Relaxed structures from a DFT study of O on Si's site at the stacking fault on (0001) in TaSi2 (P6222)

They can include metastable forms and reference structures, such as a clean host or a free molecule. Learned potentials proposed many of the starting structures, and made any amorphous part.

A guest at one site (OSi95Ta48), relaxed in r2SCAN:
144
Lattice="9.5525 0 0 -4.7762 8.2727 0 -1.1941 2.0682 26.3505" pbc="T T T"
Si 1.146 0.648 1.039
Si 5.922 0.649 1.039
Ta -1.184 2.062 1.039
Ta 3.594 2.063 1.039
Si 1.264 3.473 1.04
Si 6.039 3.475 1.039
Si -1.242 4.786 1.039
Si 3.534 4.785 1.039
Ta -3.572 6.198 1.04
Ta 1.205 6.198 1.039
Si -1.125 7.612 1.038
Si 3.652 7.611 1.039
Si 0.011 1.304 3.23
Si 4.785 1.305 3.231
Si 2.399 2.818 3.229
Si 7.176 2.818 3.23
Ta 0.01 4.13 3.231
Ta 4.786 4.129 3.229
Si -2.379 5.441 3.23
Si 2.398 5.441 3.23
Si 0.012 6.956 3.23
Si 4.788 6.954 3.23
Ta -2.378 8.266 3.229
Ta 2.399 8.266 3.229
Si 8.425 0.646 5.421
Si 3.648 0.65 5.422
Ta 1.204 2.062 5.415
Ta 5.981 2.061 5.418
Si -1.24 3.473 5.422
Si 3.534 3.475 5.422
Si 1.263 4.782 5.423
Si 6.04 4.785 5.421
Ta -1.182 6.197 5.417
Ta 3.592 6.198 5.416
Si -3.63 7.612 5.421
Si 1.147 7.613 5.423
Si 1.142 0.655 7.613
Si 5.913 0.66 7.617
Ta -1.185 2.056 7.61
Ta 3.591 2.066 7.614
Si 1.271 3.466 7.616
Si 6.034 3.468 7.616
Si -1.24 4.783 7.607
Si 3.538 4.788 7.611
Ta -3.571 6.199 7.611
Ta 1.205 6.198 7.613
Si -1.13 7.612 7.607
Si 3.654 7.606 7.61
Si 0.028 1.299 9.812
Si 4.769 1.282 9.82
Si 2.387 2.827 9.818
Si 7.17 2.837 9.785
Ta 0.01 4.128 9.809
Ta 4.779 4.127 9.818
Si -2.376 5.418 9.785
Si 2.409 5.414 9.794
Si 0.004 6.98 9.785
Si 4.786 6.983 9.8
Ta -2.376 8.264 9.806
Ta 2.402 8.278 9.8
Ta 5.978 2.07 11.944
Ta -1.177 6.184 11.931
Ta 1.207 2.044 11.993
Si -1.183 3.303 12.003
Si 1.217 4.945 11.982
Si 5.993 4.926 11.991
Ta 3.592 6.199 11.953
Si -3.551 7.477 11.999
Si 1.181 7.497 11.976
Si 3.57 9.06 12.005
Si 3.576 3.303 12.06
Si -1.235 9.05 12.084
Si 7.157 1.347 14.219
O 0.949 1.698 14.208
Si 4.775 2.779 14.223
Si 0.054 3.179 14.225
Ta -2.363 4.152 14.207
Ta 2.447 4.296 14.206
Si 4.83 5.489 14.221
Si 0.031 5.639 14.218
Si -2.365 6.96 14.218
Si 2.344 6.957 14.221
Ta 4.708 8.154 14.206
Ta 0.045 8.281 14.205
Si -1.225 9.033 16.337
Ta 1.203 2.043 16.429
Si -1.194 3.319 16.427
Si 3.563 3.322 16.372
Si 1.233 4.923 16.443
Si 6.008 4.895 16.438
Si -3.564 7.495 16.425
Si 3.588 9.034 16.428
Ta 5.981 2.075 16.486
Ta -1.178 6.183 16.494
Ta 3.59 6.197 16.476
Si 1.162 7.524 16.457
Si 2.458 2.715 18.607
Si 7.245 2.718 18.646
Ta 0.015 4.12 18.622
Ta 4.781 4.123 18.616
Si -2.436 5.53 18.641
Si 2.339 5.538 18.63
Si 0.074 6.857 18.64
Si 4.857 6.863 18.622
Ta -2.372 8.261 18.622
Ta 2.402 8.274 18.635
Si -4.816 9.678 18.61
Si -0.079 9.662 18.604
Si -0.046 2.711 20.817
Si 4.731 2.712 20.807
Ta -2.38 4.129 20.828
Ta 2.4 4.127 20.819
Si 0.068 5.537 20.818
Si 4.843 5.544 20.812
Si -2.434 6.855 20.818
Si 2.344 6.85 20.819
Ta -4.765 8.268 20.818
Ta 0.011 8.266 20.823
Si -2.321 9.685 20.812
Si 2.456 9.679 20.821
Ta 1.206 2.061 23.015
Ta 5.981 2.062 23.011
Si -1.179 3.37 23.009
Si 3.596 3.372 23.006
Si 1.206 4.886 23.008
Si 5.98 4.889 23.01
Ta -1.182 6.198 23.013
Ta 3.594 6.197 23.013
Si -3.572 7.509 23.008
Si 1.205 7.507 23.01
Si -1.185 9.025 23.007
Si 3.594 9.022 23.009
Si 2.459 2.719 25.2
Si 7.234 2.719 25.2
Ta 0.01 4.13 25.199
Ta 4.786 4.13 25.2
Si -2.437 5.541 25.2
Si 2.341 5.541 25.2
Si 0.07 6.854 25.2
Si 4.845 6.855 25.2
Ta -2.377 8.266 25.199
Ta 2.399 8.267 25.2
Si -4.824 9.679 25.202
Si -0.048 9.677 25.199

A guest at one site (OSi95Ta48), relaxed in r2SCAN:
144
Lattice="9.5525 0 0 -4.7762 8.2727 0 -1.1941 2.0682 26.3505" pbc="T T T"
O 6.009 2.19 0.751
Si 1.098 0.649 1.04
Si 1.262 3.484 1.045
Si -1.334 4.772 1.032
Si 3.66 4.773 1.025
Ta -3.603 6.243 1.037
Ta 1.18 6.176 1.029
Si -1.165 7.626 1.038
Si 3.601 7.633 1.038
Ta 3.651 2.094 1.065
Ta 8.295 2.084 1.064
Si 5.826 0.543 1.168
Si -0.011 1.331 3.226
Si 2.384 2.838 3.225
Ta 0.005 4.152 3.226
Si -2.411 5.417 3.185
Si 2.4 5.438 3.214
Si -0.003 6.956 3.229
Si 4.776 6.977 3.237
Ta -2.398 8.28 3.235
Si 4.768 1.358 3.288
Si 7.146 2.852 3.275
Ta 4.767 4.155 3.286
Ta 2.387 8.277 3.267
Si 3.635 0.652 5.43
Si 8.424 0.658 5.435
Ta 1.196 2.07 5.418
Si -1.248 3.474 5.411
Si 3.528 3.482 5.431
Si 1.257 4.798 5.415
Si 6.035 4.788 5.435
Ta -1.199 6.202 5.412
Ta 3.588 6.194 5.415
Si -3.638 7.617 5.422
Si 1.127 7.613 5.432
Ta 5.978 2.062 5.467
Si 1.137 0.661 7.607
Si 5.908 0.652 7.622
Ta -1.193 2.07 7.616
Ta 3.583 2.069 7.618
Si 1.253 3.48 7.607
Si 6.038 3.487 7.622
Si -1.246 4.797 7.606
Si 3.522 4.796 7.61
Ta -3.579 6.209 7.617
Ta 1.193 6.203 7.615
Si -1.136 7.611 7.608
Si 3.641 7.61 7.609
Si 0.005 1.29 9.791
Si 4.779 1.291 9.793
Si 2.387 2.855 9.791
Si 7.168 2.852 9.794
Ta 0.004 4.141 9.808
Ta 4.778 4.141 9.806
Si -2.381 5.428 9.79
Si 2.39 5.426 9.792
Si 0 6.99 9.793
Si 4.777 6.99 9.792
Ta -2.386 8.277 9.805
Ta 2.392 8.276 9.808
Ta 1.196 2.074 11.941
Ta 5.972 2.072 11.941
Ta -1.192 6.21 11.943
Ta 3.583 6.21 11.941
Si -1.203 3.347 11.994
Si 3.572 3.348 11.993
Si 1.208 4.936 11.993
Si 5.984 4.936 11.992
Si -3.59 7.485 11.993
Si 1.185 7.484 11.994
Si -1.181 9.072 11.993
Si 3.596 9.072 11.993
Si 2.394 1.361 14.223
Si 7.171 1.359 14.223
Si -0.001 2.793 14.223
Si 4.776 2.794 14.223
Ta -2.385 4.145 14.206
Ta 2.391 4.144 14.206
Si 0.007 5.495 14.224
Si 4.783 5.496 14.223
Si -2.388 6.93 14.222
Si 2.388 6.93 14.224
Ta -4.773 8.281 14.206
Ta 0.003 8.28 14.207
Si -1.215 3.382 16.44
Si 3.559 3.381 16.438
Si 1.223 4.916 16.439
Si 6.002 4.918 16.438
Si -3.604 7.521 16.438
Si 1.173 7.518 16.44
Si -1.165 9.051 16.437
Si 3.611 9.053 16.439
Ta 1.198 2.08 16.486
Ta 5.975 2.081 16.486
Ta -1.189 6.219 16.486
Ta 3.587 6.216 16.488
Si 2.459 2.74 18.634
Si 7.237 2.739 18.633
Ta 0.001 4.152 18.631
Ta 4.778 4.154 18.624
Si -2.454 5.567 18.635
Si 2.321 5.564 18.634
Si 0.072 6.876 18.636
Si 4.848 6.883 18.635
Ta -2.385 8.288 18.627
Ta 2.391 8.288 18.63
Si -4.843 9.701 18.637
Si -0.067 9.696 18.633
Si -0.055 2.739 20.819
Si 4.722 2.735 20.803
Ta -2.38 4.153 20.808
Ta 2.385 4.155 20.811
Si 0.057 5.568 20.82
Si 4.835 5.575 20.805
Si -2.443 6.883 20.821
Si 2.335 6.875 20.818
Ta -4.775 8.294 20.822
Ta 0.001 8.284 20.816
Si -2.332 9.699 20.816
Si 2.443 9.705 20.818
Ta 1.192 2.08 23.006
Ta 5.962 2.11 23
Si -1.19 3.399 23.013
Si 3.569 3.386 22.971
Si 1.194 4.913 23.013
Si 5.985 4.925 22.965
Ta -1.192 6.233 23.009
Ta 3.591 6.205 22.999
Si -3.599 7.541 23.036
Si 1.2 7.533 23.007
Si 3.575 9.048 23.01
Si -1.186 9.05 23.001
Ta 4.786 4.163 25.068
Si 2.44 2.747 25.2
Si 7.204 2.748 25.199
Ta -0.001 4.152 25.215
Si -2.459 5.585 25.215
Si 2.349 5.576 25.199
Si 0.071 6.864 25.193
Ta -2.362 8.302 25.196
Ta 2.377 8.297 25.199
Si -4.84 9.691 25.19
Si -0.06 9.727 25.211
Si 4.843 6.851 25.253

A guest at one site (OSi95Ta48), relaxed in r2SCAN:
144
Lattice="9.5525 0 0 -4.7762 8.2727 0 -1.1941 2.0682 26.3505" pbc="T T T"
Si 1.152 0.677 1.042
Si 5.917 0.678 1.041
Ta -1.194 2.083 1.025
Si 1.264 3.517 1.027
Si 6.009 3.508 1.043
Si -1.264 4.794 1.047
Si 3.513 4.781 0.988
Ta -3.571 6.229 1.042
Ta 1.168 6.233 1.046
Si -1.134 7.658 1.03
Si 3.646 7.622 1.05
Ta 3.571 2.095 1.175
Si -0.004 1.329 3.227
Si 7.166 2.845 3.228
Ta 4.768 4.136 3.244
Ta -0.002 4.165 3.235
Si -2.395 5.464 3.234
Si 2.406 5.473 3.206
Si -0.007 6.981 3.24
Si 4.784 6.978 3.231
Ta -2.38 8.315 3.244
Ta 2.389 8.284 3.236
Si 4.788 1.317 3.271
Si 2.373 2.857 3.276
Si 3.639 0.669 5.435
Si 8.415 0.672 5.419
Ta 1.186 2.084 5.431
Ta 5.974 2.086 5.429
Si -1.253 3.497 5.419
Si 3.52 3.504 5.434
Si 1.252 4.817 5.418
Si 6.026 4.808 5.42
Ta -1.195 6.215 5.423
Ta 3.58 6.225 5.418
Si -3.64 7.634 5.421
Si 1.136 7.629 5.423
Si 1.13 0.672 7.609
Si 5.908 0.672 7.608
Ta -1.196 2.083 7.61
Ta 3.58 2.085 7.616
Si 1.251 3.498 7.607
Si 6.029 3.495 7.608
Si -1.258 4.808 7.606
Si 3.518 4.814 7.607
Ta -3.585 6.22 7.61
Ta 1.191 6.22 7.613
Si -1.136 7.628 7.609
Si 3.641 7.631 7.605
Si -0.002 1.3 9.787
Si 4.775 1.299 9.789
Si 2.382 2.863 9.789
Si 7.16 2.862 9.789
Ta 4.773 4.149 9.8
Ta -0.004 4.151 9.802
Si -2.391 5.435 9.787
Si 2.387 5.437 9.789
Si -0.004 6.998 9.79
Si 4.771 6.998 9.788
Ta -2.391 8.286 9.802
Ta 2.386 8.285 9.802
Ta 1.191 2.077 11.937
Ta 5.969 2.078 11.939
Ta -1.197 6.213 11.937
Ta 3.581 6.214 11.938
Si -1.207 3.351 11.989
Si 3.571 3.351 11.988
Si 1.203 4.941 11.989
Si 5.979 4.94 11.988
Si -3.595 7.487 11.988
Si 1.182 7.488 11.989
Si -1.185 9.076 11.989
Si 3.591 9.077 11.989
Si 2.39 1.358 14.218
Si 7.166 1.356 14.219
Si -0.007 2.791 14.219
Si 4.771 2.791 14.22
Ta -2.39 4.142 14.201
Ta 2.386 4.142 14.201
Si 0.002 5.494 14.217
Si 4.777 5.494 14.219
Si -2.395 6.928 14.219
Si 2.382 6.926 14.219
Ta -4.779 8.278 14.201
Ta -0.002 8.278 14.201
Si -1.222 3.372 16.436
Si 3.555 3.374 16.433
Si 1.214 4.906 16.432
Si 5.995 4.909 16.435
Si -3.609 7.51 16.435
Si 1.164 7.509 16.436
Si -1.172 9.044 16.434
Si 3.604 9.044 16.434
Ta 1.19 2.071 16.479
Ta 5.969 2.072 16.482
Ta -1.198 6.209 16.48
Ta 3.58 6.208 16.481
Si 2.458 2.719 18.619
Si 7.23 2.728 18.634
Ta -0.001 4.138 18.624
Ta 4.775 4.137 18.622
Si -2.455 5.549 18.634
Si 2.311 5.556 18.62
Si 0.061 6.864 18.634
Si 4.844 6.863 18.632
Ta -2.387 8.271 18.624
Ta 2.384 8.277 18.624
Si -4.844 9.68 18.632
Si -0.065 9.679 18.633
Si -0.063 2.724 20.803
Si 4.725 2.717 20.807
Ta 2.379 4.13 20.772
Ta 7.16 4.138 20.821
Si 0.051 5.543 20.828
Si 4.826 5.551 20.807
Si -2.45 6.864 20.821
Si 2.325 6.853 20.804
Ta 0.003 8.27 20.826
Ta 4.769 8.262 20.824
Si -2.324 9.684 20.806
Si 2.442 9.688 20.817
Ta 1.195 2.073 22.976
Ta 5.98 2.077 23.007
Si -1.184 3.399 23.015
Si 3.592 3.427 22.952
Si 1.211 4.922 22.964
Si 5.974 4.907 23.017
Ta -1.198 6.221 23.015
Ta 3.59 6.226 22.958
Si -3.594 7.507 23.027
Si -1.19 9.025 23.011
Si 3.583 9.047 23.004
Si 1.217 7.485 23.056
Si 2.534 2.613 25.072
Si 7.26 2.718 25.2
Ta 0.064 4.153 25.178
Ta 4.71 4.161 25.177
Si -2.455 5.552 25.196
Si 0.142 6.84 25.209
Si 4.7 6.843 25.215
Ta -2.375 8.246 25.213
Ta 2.408 8.311 25.204
Si -4.796 9.7 25.203
Si -0.029 9.694 25.204
O 2.351 4.26 25.491

A guest at one site (OSi95Ta48), relaxed in r2SCAN with forces of up to 0.11 eV/Å left:
144
Lattice="9.5525 0 0 -4.7762 8.2727 0 -1.1941 2.0682 26.3505" pbc="T T T"
Si 1.137 0.65 1.041
Si 5.913 0.65 1.042
Ta -1.192 2.064 1.041
Ta 3.585 2.063 1.043
Si 1.256 3.476 1.042
Si 6.031 3.477 1.043
Si -1.251 4.786 1.042
Si 3.527 4.787 1.042
Ta -3.58 6.2 1.043
Ta 1.196 6.2 1.043
Si -1.132 7.613 1.041
Si 3.645 7.613 1.042
Si 0 1.299 3.228
Si 4.777 1.298 3.232
Si 2.391 2.812 3.231
Si 7.164 2.812 3.23
Ta 0.001 4.126 3.228
Ta 4.776 4.124 3.232
Si -2.389 5.436 3.232
Si 2.39 5.437 3.229
Si -0.001 6.949 3.229
Si 4.778 6.949 3.233
Ta -2.387 8.262 3.227
Ta 2.388 8.258 3.23
Si 3.648 0.631 5.415
Si 8.424 0.631 5.414
Ta 5.975 2.049 5.418
Ta 1.194 2.051 5.412
Si -1.255 3.467 5.414
Si 3.521 3.465 5.425
Si 1.26 4.779 5.416
Si 6.031 4.77 5.421
Ta -1.193 6.187 5.417
Ta 3.589 6.18 5.423
Si -3.635 7.602 5.417
Si 1.138 7.586 5.418
Si 1.142 0.641 7.605
Si 5.944 0.621 7.583
Ta 3.594 2.037 7.603
Ta 8.349 2.05 7.588
Si 1.224 3.456 7.587
Si 6.006 3.459 7.635
Si -1.266 4.775 7.602
Si 3.562 4.77 7.636
Ta 1.21 6.171 7.63
Ta 5.973 6.19 7.599
Si -1.136 7.592 7.613
Si 3.652 7.587 7.611
Si 4.844 1.169 9.721
Si 2.285 2.803 9.685
Si -0.023 1.27 9.768
Si 7.177 2.829 9.778
Ta -0.015 4.134 9.8
Si -2.41 5.398 9.788
Si 2.416 5.365 9.844
Si -0.015 6.948 9.801
Si 4.8 6.976 9.791
Ta 2.402 8.224 9.804
Ta -2.369 8.323 9.826
Ta 4.749 4.003 9.911
O 4.013 2.898 11.719
Si 3.566 1.139 11.949
Ta 1.092 2.067 11.927
Ta 5.978 2.124 11.906
Ta -1.197 6.162 11.941
Ta 3.583 6.288 11.949
Si -1.208 3.367 11.999
Si 1.286 4.875 12.001
Si 5.962 4.992 12.01
Si -3.559 7.507 12
Si 1.155 7.456 11.991
Si 3.594 9.064 11.98
Si 2.389 1.421 14.15
Si 7.17 1.377 14.206
Si -0.021 2.812 14.23
Ta -2.401 4.158 14.203
Si 0.013 5.513 14.217
Si 4.723 5.459 14.186
Si 2.361 6.941 14.216
Si -2.365 6.979 14.198
Ta -4.777 8.3 14.2
Ta -0.014 8.339 14.16
Si 4.78 2.833 14.301
Ta 2.366 4.157 14.285
Si -1.223 3.397 16.44
Si 1.209 4.932 16.449
Si 5.98 4.936 16.435
Si -3.604 7.523 16.426
Si 1.16 7.549 16.429
Si -1.179 9.06 16.423
Si 3.607 9.063 16.437
Ta 1.197 2.105 16.477
Ta 5.979 2.089 16.496
Si 3.566 3.394 16.466
Ta -1.206 6.236 16.482
Ta 3.573 6.227 16.484
Si 2.451 2.74 18.644
Si 7.233 2.745 18.647
Ta 0 4.153 18.635
Ta 4.782 4.152 18.646
Si -2.451 5.562 18.639
Si 2.321 5.565 18.639
Si 0.066 6.883 18.637
Si 4.844 6.883 18.635
Ta -2.387 8.288 18.635
Ta 2.388 8.29 18.637
Si -4.839 9.695 18.636
Si -0.071 9.693 18.64
Si -0.055 2.733 20.824
Si 4.721 2.731 20.826
Ta -2.387 4.15 20.832
Ta 2.39 4.15 20.829
Si 0.059 5.565 20.824
Si 4.834 5.568 20.827
Si -2.444 6.871 20.823
Si 2.333 6.871 20.825
Ta -4.776 8.286 20.828
Ta 0.001 8.284 20.831
Si -2.332 9.699 20.826
Si 2.446 9.7 20.827
Ta 1.193 2.074 23.019
Ta 5.969 2.074 23.019
Si -1.193 3.385 23.016
Si 3.582 3.385 23.016
Si 1.193 4.9 23.017
Si 5.968 4.901 23.017
Ta -1.195 6.21 23.018
Ta 3.582 6.211 23.02
Si -3.582 7.522 23.015
Si 1.194 7.521 23.016
Si -1.195 9.037 23.017
Si 3.582 9.036 23.016
Si 2.449 2.723 25.205
Si 7.224 2.723 25.205
Ta 0.001 4.136 25.205
Ta 4.778 4.136 25.205
Si -2.444 5.548 25.205
Si 2.331 5.548 25.206
Si 0.06 6.86 25.205
Si 4.837 6.86 25.206
Ta -2.387 8.272 25.205
Ta 2.389 8.272 25.204
Si -4.833 9.684 25.206
Si -0.058 9.684 25.206

A guest at one site (OSi95Ta48), relaxed in r2SCAN:
144
Lattice="9.5525 0 0 -4.7762 8.2727 0 -1.1941 2.0682 26.3505" pbc="T T T"
Si 1.137 0.658 1.038
Si 5.913 0.657 1.038
Ta -1.193 2.07 1.039
Ta 3.586 2.071 1.039
Si 1.255 3.482 1.039
Si 6.03 3.482 1.039
Si -1.251 4.794 1.039
Si 3.525 4.794 1.039
Ta -3.581 6.206 1.04
Ta 1.196 6.207 1.039
Si -1.135 7.62 1.038
Si 3.642 7.62 1.038
Si 0.001 1.311 3.229
Si 4.775 1.312 3.23
Si 2.389 2.827 3.229
Si 7.166 2.826 3.229
Ta 0.001 4.137 3.229
Ta 4.777 4.138 3.228
Si -2.388 5.448 3.229
Si 2.388 5.449 3.229
Si 0.002 6.964 3.23
Si 4.778 6.963 3.23
Ta -2.388 8.274 3.229
Ta 2.389 8.274 3.229
Si 3.638 0.659 5.422
Si 8.414 0.655 5.421
Ta 1.192 2.07 5.413
Ta 5.971 2.069 5.417
Si -1.249 3.481 5.421
Si 3.526 3.482 5.422
Si 1.252 4.792 5.421
Si 6.029 4.793 5.42
Ta -1.193 6.207 5.416
Ta 3.583 6.205 5.416
Si -3.641 7.622 5.421
Si 1.136 7.621 5.423
Si 1.131 0.662 7.612
Si 5.899 0.665 7.614
Ta -1.192 2.065 7.611
Ta 3.582 2.074 7.616
Si 1.26 3.475 7.609
Si 6.027 3.478 7.61
Si -1.253 4.793 7.606
Si 3.522 4.797 7.611
Ta -3.584 6.206 7.609
Ta 1.191 6.204 7.613
Si -1.142 7.62 7.61
Si 3.645 7.614 7.61
Si 0.013 1.301 9.82
Si 4.759 1.288 9.82
Si 2.366 2.83 9.814
Si 7.162 2.847 9.782
Ta -0.001 4.136 9.798
Ta 4.772 4.134 9.809
Si -2.386 5.434 9.788
Si 2.392 5.422 9.801
Si -0.016 6.982 9.788
Si 4.776 6.988 9.8
Ta -2.393 8.279 9.813
Ta 2.384 8.277 9.792
Ta 5.988 2.078 11.932
Ta -1.205 6.207 11.944
Ta 1.217 2.072 12.007
Si 3.611 3.323 12.019
Si -1.184 3.365 11.989
Si 1.186 4.929 11.994
Si 5.981 4.959 11.986
Ta 3.579 6.219 11.956
Si -3.562 7.548 12.042
Si 1.163 7.489 11.972
Si 3.566 9.04 11.991
Si -1.233 9.075 12.081
Si 7.047 1.271 14.217
O 1.397 2.432 14.203
Si -0.346 2.525 14.235
Si 4.772 2.764 14.223
Ta 7.16 4.139 14.205
Ta 2.456 4.248 14.202
Si -0.003 5.494 14.215
Si 4.812 5.47 14.22
Si 2.301 6.917 14.221
Si -2.407 6.957 14.22
Ta 4.629 8.142 14.207
Ta -0.004 8.231 14.205
Si -1.215 9.065 16.344
Ta 1.214 2.079 16.413
Si 3.595 3.348 16.408
Si -1.194 3.398 16.441
Si 1.203 4.91 16.43
Si 5.996 4.928 16.441
Si -3.571 7.568 16.385
Si 3.585 9.016 16.443
Ta 5.991 2.087 16.496
Ta -1.199 6.211 16.48
Ta 3.585 6.228 16.474
Si 1.15 7.52 16.457
Si 2.44 2.724 18.608
Si 7.247 2.725 18.646
Ta 0.009 4.129 18.631
Ta 4.777 4.131 18.625
Si -2.442 5.548 18.638
Si 2.326 5.541 18.621
Si 0.056 6.865 18.636
Si 4.854 6.871 18.617
Ta -2.384 8.277 18.615
Ta 2.387 8.276 18.639
Si -4.825 9.685 18.604
Si -0.081 9.67 18.604
Si -0.054 2.717 20.819
Si 4.723 2.718 20.808
Ta -2.387 4.141 20.826
Ta 2.392 4.136 20.816
Si 0.06 5.547 20.82
Si 4.837 5.557 20.812
Si -2.441 6.868 20.816
Si 2.336 6.853 20.818
Ta -4.773 8.277 20.818
Ta 0.003 8.275 20.823
Si -2.328 9.689 20.813
Si 2.45 9.688 20.823
Ta 1.198 2.068 23.015
Ta 5.972 2.07 23.011
Si -1.188 3.38 23.008
Si 3.587 3.381 23.004
Si 1.198 4.893 23.008
Si 5.971 4.898 23.008
Ta -1.19 6.207 23.012
Ta 3.586 6.207 23.013
Si -3.58 7.518 23.007
Si 1.198 7.515 23.009
Si -1.194 9.034 23.007
Si 3.586 9.031 23.008
Si 2.45 2.728 25.199
Si 7.225 2.728 25.199
Ta 0.001 4.139 25.199
Ta 4.778 4.139 25.199
Si -2.445 5.55 25.199
Si 2.332 5.55 25.2
Si 0.061 6.862 25.2
Si 4.837 6.864 25.2
Ta -2.386 8.275 25.199
Ta 2.39 8.276 25.199
Si -4.832 9.688 25.202
Si -0.057 9.686 25.199

A guest at one site (OSi95Ta48), relaxed in r2SCAN:
144
Lattice="9.5525 0 0 -4.7762 8.2727 0 -1.1941 2.0682 26.3505" pbc="T T T"
Si 1.142 0.657 1.041
Si 5.918 0.658 1.041
Ta -1.188 2.072 1.041
Ta 3.59 2.071 1.039
Si 1.261 3.484 1.04
Si 6.035 3.485 1.04
Si -1.247 4.795 1.041
Si 3.527 4.795 1.042
Ta -3.575 6.207 1.039
Ta 1.202 6.207 1.04
Si -1.127 7.621 1.04
Si 3.65 7.616 1.044
Si 0.011 1.313 3.225
Si 4.788 1.321 3.229
Si 2.402 2.833 3.224
Si 7.174 2.835 3.228
Ta 0.011 4.144 3.224
Ta 4.783 4.144 3.226
Si -2.382 5.454 3.226
Si 2.396 5.457 3.235
Si 0.015 6.971 3.227
Si 4.793 6.968 3.237
Ta -2.378 8.278 3.225
Ta 2.399 8.28 3.225
Si 3.652 0.665 5.412
Si 8.435 0.66 5.411
Ta 1.206 2.079 5.397
Ta 5.992 2.08 5.413
Si -1.236 3.485 5.411
Si 3.533 3.493 5.417
Si 1.262 4.797 5.424
Si 6.029 4.807 5.415
Ta -1.187 6.215 5.405
Ta 3.6 6.219 5.428
Si 1.149 7.626 5.421
Si -3.622 7.653 5.445
Si 5.92 0.668 7.611
Ta 3.587 2.07 7.595
Ta 8.337 2.081 7.557
Si 1.208 3.441 7.62
Si 6.037 3.496 7.608
Si -1.259 4.809 7.593
Si 3.518 4.795 7.613
Ta -3.575 6.218 7.615
Ta 1.212 6.216 7.616
Si -1.133 7.621 7.587
Si 3.674 7.653 7.644
Si 1.123 0.721 7.656
Si 2.28 2.777 9.748
Si 4.78 1.299 9.783
Si 7.221 2.837 9.776
Ta 4.776 4.118 9.804
Ta -0.007 4.218 9.793
Si -2.396 5.416 9.787
Si 2.399 5.392 9.79
Si 4.783 6.921 9.808
Si 0.019 7.011 9.786
Ta -2.335 8.244 9.792
Ta 2.439 8.336 9.796
O -0.469 0.962 10.651
Ta 1.118 1.963 11.867
Ta 5.96 2.071 11.947
Ta -1.191 6.195 11.931
Si 3.513 3.316 11.961
Si -1.214 3.361 11.973
Si 1.2 4.923 11.98
Si 5.976 4.909 11.991
Ta 3.571 6.155 11.954
Si -3.589 7.446 11.985
Si 1.201 7.479 11.978
Si -1.183 9.053 11.988
Si 3.494 9.002 12.131
Si 2.359 1.355 14.186
Si -0.008 2.757 14.195
Si 4.751 2.771 14.22
Ta 2.372 4.114 14.202
Ta 7.157 4.12 14.212
Si -0.006 5.47 14.216
Si 4.77 5.476 14.225
Si -2.395 6.903 14.219
Si 2.37 6.891 14.231
Ta 4.766 8.244 14.223
Ta -0.007 8.26 14.209
Si 7.133 1.363 14.276
Si -1.22 3.361 16.443
Si 3.546 3.364 16.44
Si 1.211 4.893 16.442
Si 5.988 4.892 16.442
Si -3.609 7.495 16.446
Si 1.161 7.497 16.445
Si -1.185 9.034 16.434
Ta 1.184 2.061 16.48
Ta 5.955 2.061 16.503
Ta -1.199 6.194 16.49
Ta 3.575 6.201 16.496
Si 3.601 9.029 16.452
Si 2.445 2.72 18.64
Si 7.229 2.721 18.645
Ta -0.007 4.131 18.64
Ta 4.768 4.129 18.638
Si -2.462 5.538 18.643
Si 2.313 5.538 18.643
Si 0.06 6.856 18.643
Si 4.84 6.856 18.644
Ta -2.394 8.265 18.64
Ta 2.381 8.266 18.64
Si -4.846 9.677 18.643
Si -0.081 9.674 18.644
Si -0.058 2.716 20.828
Si 4.718 2.716 20.827
Ta 2.387 4.132 20.831
Ta 7.163 4.131 20.832
Si 0.055 5.547 20.827
Si 4.831 5.546 20.827
Si -2.446 6.852 20.827
Si 2.331 6.851 20.827
Ta -0.003 8.267 20.831
Ta 4.775 8.268 20.832
Si -2.334 9.684 20.826
Si 2.442 9.683 20.827
Ta 1.196 2.066 23.02
Ta 5.971 2.068 23.02
Si -1.193 3.377 23.018
Si 3.583 3.377 23.017
Si 1.195 4.893 23.017
Si 5.972 4.893 23.017
Ta -1.193 6.203 23.02
Ta 3.583 6.203 23.02
Si -3.581 7.514 23.017
Si 1.196 7.514 23.017
Si -1.193 9.03 23.016
Si 3.583 9.03 23.017
Si 2.449 2.725 25.204
Si 7.226 2.724 25.206
Ta 0.002 4.138 25.205
Ta 4.779 4.138 25.204
Si -2.444 5.551 25.205
Si 2.332 5.551 25.205
Si 0.062 6.861 25.204
Si 4.837 6.862 25.204
Ta -2.386 8.274 25.204
Ta 2.39 8.274 25.205
Si -4.832 9.687 25.204
Si -0.056 9.687 25.205
